Relaxed structures from a DFT study of an O vacancy near the interface of amorphous HfO2 on amorphous InGa3Zn2O8

They can include metastable forms and reference structures, such as a clean host or a free molecule. Learned potentials proposed many of the starting structures, and made any amorphous part.

A reaction's end (Ga30H2Hf40In10O159Zn20, charge +2), relaxed in HSE06:
261
Lattice="11 0 0 0 11 0 0 0 25.96" pbc="T T T"
O 6.249 8.421 0.03
Ga 0.907 4.837 0.106
O 0.782 1.327 0.38
Ga 1.77 9.383 0.548
O 4.303 0.025 0.677
O 4.538 5.802 0.798
In 9.913 2.187 0.905
O 10.219 5.889 0.948
O 0.43 8.125 0.873
O 3.41 8.486 0.919
Zn 4.756 1.912 0.977
O 7.723 10.004 1.29
Zn 7.321 0.866 1.642
O 1.825 5.472 1.623
O 7.298 5.647 1.701
Zn 6.998 8.139 1.806
In 9.786 9.802 1.818
O 1.013 10.384 1.966
O 6.301 2.626 2.114
Zn 5.697 4.621 2.071
Ga 4.454 9.81 2.086
Ga 1.418 1.308 2.197
O 3.153 2.069 2.229
Ga 0.542 6.733 2.22
O 0.411 2.978 2.406
In 3.474 6.801 2.444
O 8.878 7.849 2.423
O 9.318 0.92 2.457
H 8.348 3.667 2.475
Ga 8.91 5.945 2.529
Zn 2.689 3.897 2.672
O 5.216 8.13 2.875
O 5.746 0.111 3.035
H 8.915 3.507 2.952
O 1.698 7.82 3.139
O 4.263 4.951 3.381
O 10.567 5.716 3.469
O 3.3 10.17 3.473
Ga 1.474 9.637 3.727
Zn 3.957 0.99 3.785
Zn 6.909 2.409 3.89
Ga 0.243 4.062 3.936
O 10.22 9.673 3.959
O 1.142 0.772 4.095
O 8.207 6.067 4.324
In 10.045 0.822 4.505
O 1.952 4.32 4.505
Ga 6.659 10.599 4.521
In 8.974 8.038 4.597
Ga 5.361 7.857 4.745
O 7.026 8.862 4.742
O 7.933 0.972 4.938
O 3.47 6.947 4.866
O 10.183 3.01 5.007
O 6.414 3.616 5.17
Ga 3.514 5.1 5.17
O 3.621 1.954 5.345
Ga 7.206 5.186 5.55
O 1.567 9.286 5.567
O 5.867 6.414 5.721
O 5.812 0.234 6.01
In 1.847 1.194 6.076
Ga 2.736 8.041 6.154
Zn 4.914 2.916 6.359
O 4.545 8.684 6.367
O 10.76 0.315 6.536
O 9.728 7.899 6.487
Zn 0.016 9.307 6.741
Ga 7.39 1.071 6.832
Ga 10.379 3.405 6.81
O 3.98 4.584 6.874
Ga 4.71 10.354 7.172
O 0.976 2.62 7.319
O 7.947 5.158 7.255
O 10.533 5.15 7.273
Zn 5.654 7.192 7.441
O 2.985 10.957 7.402
O 6.279 2.311 7.607
O 9.031 2.306 7.554
Ga 9.105 6.598 7.643
O 2.017 7.441 7.718
O 8.297 10.726 7.763
Ga 9.886 0.638 8.199
O 7.404 7.628 8.215
Zn 0.905 5.893 8.298
O 5.793 10.402 8.623
In 7.652 3.613 8.701
O 0.384 9.813 8.674
Ga 4.152 4.694 8.834
O 4.527 6.675 8.915
Ga 7.439 9.388 8.865
Ga 2.179 10.331 8.945
Zn 1.742 2.668 9.018
O 3.739 2.876 9.123
Zn 5.448 1.555 9.235
O 10.19 6.884 9.221
Ga 2.835 7.4 9.461
O 5.978 4.648 9.553
O 2.359 5.467 9.604
O 3.456 9.183 9.588
O 1.916 0.789 9.971
O 9.88 0.992 10.019
Ga 10.705 8.687 10.03
O 7.159 2.066 10.113
O 8.931 9.317 10.124
In 6.299 6.631 10.233
O 8.846 4.165 10.437
O 6.412 8.817 10.481
O 1.331 7.836 10.601
Ga 9.542 5.863 10.697
Ga 4.861 9.881 10.699
O 4.782 0.698 10.781
O 1.123 3.152 10.765
Ga 8.296 0.943 11.019
Zn 0.452 0.445 11.137
In 3.271 1.998 11.212
O 8.135 6.861 11.173
Ga 1.839 4.805 11.43
Zn 7.267 3.482 11.6
O 3.544 4.021 11.663
O 10.961 5.314 11.7
Ga 7.939 8.813 11.685
O 0.074 9.592 11.846
O 5.073 6.66 11.901
In 10.293 3.144 12.056
O 7.673 10.691 12.2
O 4.526 9.362 12.402
O 8.385 2.099 12.504
Ga 4.721 5.037 12.55
Ga 1.133 8.028 12.498
O 10.997 1.286 12.824
O 2.104 6.311 12.816
O 2.816 0.943 12.931
O 6.231 4.116 12.997
Zn 5.699 8.049 13.204
O 1.287 3.715 13.335
O 10.594 7.399 13.411
O 7.601 8.249 13.372
Zn 10.394 10.406 13.472
Zn 3.448 10.216 13.629
O 9.714 4.192 13.827
Hf 0.255 5.516 13.882
Hf 7.421 0.794 14.095
Hf 1.573 1.934 14.112
O 2.109 8.605 14.056
O 4.295 5.221 14.389
Zn 8.927 7.459 14.525
O 5.742 2.018 14.727
Hf 3.189 6.917 14.709
O 8.933 10.672 14.725
O 4.932 7.919 14.981
Hf 5.746 4.007 15.061
O 0.545 10.787 15.056
O 8.484 2.123 15.339
O 6.133 10.605 15.267
O 1.673 5.672 15.365
O 3.044 2.426 15.505
O 3.302 10.565 15.53
O 7.341 5.039 15.621
O 10.093 5.931 15.628
O 0.419 2.183 15.77
Hf 9.149 4.072 15.822
Hf 9.955 0.837 16.098
Hf 4.613 0.96 16.11
O 7.974 7.867 16.16
Hf 1.581 9.446 16.153
Hf 6.186 8.843 16.417
O 2.719 7.667 16.598
O 0.012 8.094 16.713
O 5.424 3.964 17.055
O 10.979 4.105 17.068
Hf 0.698 6.188 17.077
Hf 1.847 2.974 17.155
O 10.129 10.37 17.491
O 5.965 1.202 17.605
O 5.511 7.179 17.565
O 8.468 4.266 17.745
Hf 9.155 8.479 17.734
Hf 6.872 5.609 17.81
O 9.552 1.827 17.875
O 3.515 1.854 17.887
O 4.957 9.708 17.903
O 7.508 9.682 17.884
O 2.167 10.062 17.904
O 2.198 4.812 18.012
Hf 3.711 8.068 18.421
O 1.073 1.762 18.576
O 8.269 6.834 18.693
Hf 5.295 2.824 18.788
Hf 10.083 3.64 18.904
O 10.788 5.749 18.925
O 1.69 7.495 18.993
Hf 10.098 0.411 19.233
Hf 6.426 10.918 19.181
Hf 2.695 0.475 19.301
O 6.139 4.727 19.454
O 10.163 8.418 19.543
O 3.867 6.429 19.659
O 6.928 2.08 19.793
Hf 1.812 5.606 19.911
O 4.65 0.919 19.987
O 3.294 9.399 20.088
O 8.38 10.792 20.092
O 0.797 10.778 20.18
O 0.768 3.882 20.329
O 8.915 4.524 20.314
O 9.896 2.066 20.44
O 4.208 3.431 20.42
Hf 9.492 6.507 20.439
Hf 0.994 8.76 20.49
O 6.157 9.725 20.889
O 2.403 1.56 21.136
Hf 7.598 3.28 21.24
Hf 4.766 5.315 21.153
O 0.435 6.786 21.279
O 8.079 7.677 21.333
Hf 0.601 2.255 21.482
O 2.692 5.594 21.746
Hf 4.406 9.036 21.845
Hf 8.104 9.626 21.764
Hf 4.252 1.974 21.949
O 10.278 9.456 21.914
O 6.651 4.914 22.003
O 5.303 7.166 22.013
O 2.309 8.439 22.14
O 6.25 2.148 22.509
O 4.293 10.943 22.532
O 9.149 5.745 22.554
O 8.715 2.781 22.881
O 4.262 3.942 22.882
Hf 7.23 6.697 22.942
Hf 1.663 6.776 23.047
O 0.546 3.432 23.107
O 0.453 0.921 23.228
O 7.102 8.755 23.428
O 8.678 10.729 23.465
Hf 10.671 10.143 23.696
Hf 9.72 4.296 23.774
O 3.236 1.695 24.006
O 0.37 8.216 23.975
O 4.27 8.907 24.019
Hf 7.116 2.239 24.369
O 3.105 6.338 24.432
O 0.312 5.787 24.508
O 5.786 5.965 24.495
Hf 1.371 2.15 24.61
Hf 3.973 10.838 24.551
O 6.122 0.335 24.727
Hf 4.175 4.486 24.724
O 8.388 6.826 24.781
O 8.073 3.982 24.963
O 1.964 10.315 24.965
Hf 7.511 9.916 25.078
O 5.455 3.037 25.435
O 2.374 3.807 25.446
Hf 10.19 7.368 25.352
Hf 4.616 7.455 25.363
O 10.708 3.486 25.509
O 9.619 9.451 25.497
O 8.275 1.338 25.845
Zn 7.279 5.527 25.765
